Relaxed crystal structures

OsW7S16 (Cm), relaxed in HSE06+D3:
{"group": "Cm", "cell": {"a": 10.972, "b": 6.196, "c": 12.398, "beta": 106.88}, "sites": [["Os", "2a", 0, 0, 0], ["W", "2a", 0.0246, 0, 0.4996], ["W", "2a", 0.5256, 0, 0.5005], ["W", "2a", 0.5316, 0, 0.0002], ["W", "4b", 0.2754, 0.2496, 0.5007], ["W", "4b", 0.2832, 0.2497, 0.0001], ["S", "2a", 0.3167, 0, 0.3694], ["S", "2a", 0.3262, 0, 0.8694], ["S", "2a", 0.4032, 0, 0.632], ["S", "2a", 0.412, 0, 0.1309], ["S", "2a", 0.8055, 0, 0.8614], ["S", "2a", 0.8149, 0, 0.3688], ["S", "2a", 0.8967, 0, 0.1386], ["S", "2a", 0.9022, 0, 0.6312], ["S", "4b", 0.0665, 0.2502, 0.3692], ["S", "4b", 0.069, 0.2315, 0.875], ["S", "4b", 0.151, 0.2315, 0.1249], ["S", "4b", 0.1518, 0.2488, 0.6313]]}

FeW7S16 (Cm), no spin, relaxed in HSE06+D3:
{"group": "Cm", "cell": {"a": 10.893, "b": 6.208, "c": 12.323, "beta": 106.91}, "sites": [["Fe", "2a", 0.0045, 0, 0.0003], ["W", "2a", 0.0252, 0, 0.4996], ["W", "2a", 0.5259, 0, 0.5002], ["W", "2a", 0.5276, 0, 0.0005], ["W", "4b", 0.2758, 0.2498, 0.5002], ["W", "4b", 0.2814, 0.2485, 0.0005], ["S", "2a", 0.3163, 0, 0.3681], ["S", "2a", 0.3227, 0, 0.8683], ["S", "2a", 0.4037, 0, 0.6327], ["S", "2a", 0.41, 0, 0.1329], ["S", "2a", 0.8138, 0, 0.8687], ["S", "2a", 0.8149, 0, 0.3669], ["S", "2a", 0.9006, 0, 0.132], ["S", "2a", 0.9027, 0, 0.6317], ["S", "4b", 0.0661, 0.2502, 0.368], ["S", "4b", 0.0647, 0.2258, 0.8782], ["S", "4b", 0.1449, 0.2257, 0.1223], ["S", "4b", 0.1525, 0.2495, 0.6322]]}

OsW7S16 (Cm), relaxed in HSE06+D3:
{"group": "Cm", "cell": {"a": 10.865, "b": 6.263, "c": 12.391, "beta": 107}, "sites": [["Os", "2a", 0.0163, 0, 0.0007], ["W", "2a", 0.0252, 0, 0.4999], ["W", "2a", 0.5258, 0, 0.5005], ["W", "2a", 0.5275, 0, 0.0004], ["W", "4b", 0.2756, 0.2498, 0.5004], ["W", "4b", 0.2807, 0.2495, 0.0006], ["S", "2a", 0.3155, 0, 0.3693], ["S", "2a", 0.3188, 0, 0.8692], ["S", "2a", 0.4032, 0, 0.632], ["S", "2a", 0.4064, 0, 0.1319], ["S", "2a", 0.81, 0, 0.8646], ["S", "2a", 0.8144, 0, 0.3685], ["S", "2a", 0.9017, 0, 0.1357], ["S", "2a", 0.9026, 0, 0.6313], ["S", "4b", 0.0653, 0.2502, 0.3691], ["S", "4b", 0.0666, 0.2413, 0.8727], ["S", "4b", 0.1518, 0.2413, 0.128], ["S", "4b", 0.1525, 0.2495, 0.6316]]}

RuW7S16 (Cm), relaxed in HSE06+D3:
{"group": "Cm", "cell": {"a": 10.969, "b": 6.197, "c": 12.375, "beta": 106.91}, "sites": [["Ru", "2a", 0, 0, 0], ["W", "2a", 0.0237, 0, 0.4995], ["W", "2a", 0.5247, 0, 0.5004], ["W", "2a", 0.5312, 0, 0.0002], ["W", "4b", 0.2745, 0.2496, 0.5005], ["W", "4b", 0.2815, 0.249, 0.0002], ["S", "2a", 0.3157, 0, 0.3691], ["S", "2a", 0.3253, 0, 0.8695], ["S", "2a", 0.4023, 0, 0.6321], ["S", "2a", 0.4111, 0, 0.1309], ["S", "2a", 0.8051, 0, 0.863], ["S", "2a", 0.8139, 0, 0.3683], ["S", "2a", 0.8953, 0, 0.1371], ["S", "2a", 0.9013, 0, 0.6313], ["S", "4b", 0.0655, 0.2502, 0.3688], ["S", "4b", 0.0673, 0.2313, 0.8749], ["S", "4b", 0.1493, 0.2312, 0.125], ["S", "4b", 0.1509, 0.2489, 0.6315]]}

W7MoS16 (R3m), relaxed in HSE06+D3:
{"group": "R3m", "cell": {"a": 6.246, "c": 35.6}, "sites": [["W", "3a", 0, 0, 0], ["W", "9b", 0.1661, 0.8339, 0.8333], ["W", "9b", 0.1667, 0.8333, 0.3333], ["Mo", "3a", 0, 0, 0.5], ["S", "3a", 0, 0, 0.123], ["S", "3a", 0, 0, 0.2103], ["S", "3a", 0, 0, 0.6229], ["S", "3a", 0, 0, 0.7105], ["S", "9b", 0.1667, 0.8333, 0.0438], ["S", "9b", 0.1665, 0.8335, 0.4563], ["S", "9b", 0.1665, 0.8335, 0.5437], ["S", "9b", 0.1667, 0.8333, 0.9562]]}
